Relaxed crystal structures

KNa2Mg2H7 (I4/mmm), relaxed in rev-vdW-DF2:
{"group": "I4/mmm", "cell": {"a": 3.896, "c": 19.942}, "sites": [["K", "2a", 0, 0, 0], ["Na", "4e", 0, 0, 0.189], ["Mg", "4e", 0, 0, 0.3972], ["H", "2b", 0, 0, 0.5], ["H", "4e", 0, 0, 0.2994], ["H", "8g", 0, 0.5, 0.1018]]}

K2MgRuH6 (Fm-3m), relaxed in rev-vdW-DF2:
{"group": "Fm-3m", "cell": {"a": 7.682}, "sites": [["K", "8c", 0.25, 0.25, 0.25], ["Mg", "4b", 0.5, 0.5, 0.5], ["Ru", "4a", 0, 0, 0], ["H", "24e", 0.232, 0, 0]]}

K2MgRuH6 (P-3m1), relaxed in rev-vdW-DF2:
{"group": "P-3m1", "cell": {"a": 5.841, "c": 4.959}, "sites": [["K", "2d", "1/3", "2/3", 0.8102], ["Mg", "1b", 0, 0, 0.5], ["Ru", "1a", 0, 0, 0], ["H", "6i", 0.141, -0.141, 0.2014]]}

KMgF3 (Pm-3m), relaxed in rev-vdW-DF2:
{"group": "Pm-3m", "cell": {"a": 4.011}, "sites": [["K", "1a", 0, 0, 0], ["Mg", "1b", 0.5, 0.5, 0.5], ["F", "3c", 0, 0.5, 0.5]]}

K2MgPdF6 (C2/m), relaxed in rev-vdW-DF2:
{"group": "I2/m", "cell": {"a": 5.245, "b": 5.541, "c": 10.576, "beta": 83.16}, "sites": [["K", "4i", 0.5138, 0, 0.264], ["Mg", "2a", 0, 0, 0], ["Pd", "2c", 0, 0, 0.5], ["F", "4i", 0.0721, 0, 0.1761], ["F", "8j", 0.2675, 0.2545, -0.0591]]}

K2MgPdF6 (I4/mmm), no spin, relaxed in rev-vdW-DF2:
{"group": "I4/mmm", "cell": {"a": 5.63, "c": 9.486}, "sites": [["K", "4d", 0, 0.5, 0.25], ["Mg", "2a", 0, 0, 0], ["Pd", "2b", 0, 0, 0.5], ["F", "4e", 0, 0, 0.204], ["F", "8h", 0.2515, 0.2515, 0]]}

K2MgPdF6 (C2/m), no spin, relaxed in rev-vdW-DF2:
{"group": "C2/m", "cell": {"a": 11.251, "b": 5.541, "c": 5.228, "beta": 110.46}, "sites": [["K", "4i", 0.2643, 0, 0.7783], ["Mg", "2a", 0, 0, 0], ["Pd", "2d", 0, 0.5, 0.5], ["F", "4i", 0.1753, 0, 0.248], ["F", "8j", 0.0596, 0.2546, 0.7914]]}

KMgRhF6 (P312), relaxed in rev-vdW-DF2:
{"group": "P312", "cell": {"a": 5.296, "c": 5.754}, "sites": [["K", "1a", 0, 0, 0], ["Mg", "1d", "1/3", "2/3", 0.5], ["Rh", "1f", "2/3", "1/3", 0.5], ["F", "6l", 0.3644, 0.0022, 0.3118]]}

KMgRhF6 (F-43m), no spin, relaxed in rev-vdW-DF2:
{"group": "F-43m", "cell": {"a": 7.972}, "sites": [["K", "4a", 0, 0, 0], ["Mg", "4c", 0.25, 0.25, 0.25], ["Rh", "4d", 0.75, 0.75, 0.75], ["F", "24g", 0.5002, 0.25, 0.25]]}

KMgRhF6 (F-43m), relaxed in rev-vdW-DF2:
{"group": "F-43m", "cell": {"a": 7.974}, "sites": [["K", "4a", 0, 0, 0], ["Mg", "4c", 0.25, 0.25, 0.25], ["Rh", "4d", 0.75, 0.75, 0.75], ["F", "24g", 0.5002, 0.25, 0.25]]}

KMgRhF6 (R3), no spin, relaxed in rev-vdW-DF2:
{"group": "R3", "cell": {"a": 5.245, "c": 18.464}, "sites": [["K", "3a", 0, 0, 0.16], ["Mg", "3a", 0, 0, 0.3397], ["Rh", "3a", 0, 0, 0.6697], ["F", "9b", 0.3641, -0.0011, -0.0558], ["F", "9b", -0.004, -0.3636, 0.0638]]}

KMgRhF6 (Pnma), relaxed in rev-vdW-DF2:
{"group": "Pnma", "cell": {"a": 6.982, "b": 7.25, "c": 9.951}, "sites": [["K", "4c", 0.9978, 0.25, 0.6161], ["Mg", "4c", 0.3122, 0.25, 0.2252], ["Rh", "4a", 0, 0, 0], ["F", "4c", 0.9061, 0.25, 0.9488], ["F", "4c", 0.0786, 0.25, 0.329], ["F", "8d", 0.2548, 0.0706, 0.073], ["F", "8d", 0.8761, 0.0051, 0.1794]]}

KMgRhF6 (Pna21), relaxed in rev-vdW-DF2:
{"group": "Pna2_1", "cell": {"a": 11.054, "b": 5.803, "c": 7.753}, "sites": [["K", "4a", 0.048, 0.5393, 0.25], ["Mg", "4a", 0.14, 0.0526, 0.5036], ["Rh", "4a", 0.1366, 0.0494, 0.002], ["F", "4a", 0.9798, 0.2126, 0.0367], ["F", "4a", 0.974, 0.2178, 0.464], ["F", "4a", 0.2255, 0.3427, 0.0501], ["F", "4a", 0.2126, 0.3637, 0.4635], ["F", "4a", 0.1432, 0.9706, 0.2527], ["F", "4a", 0.1296, 0.1355, 0.7531]]}
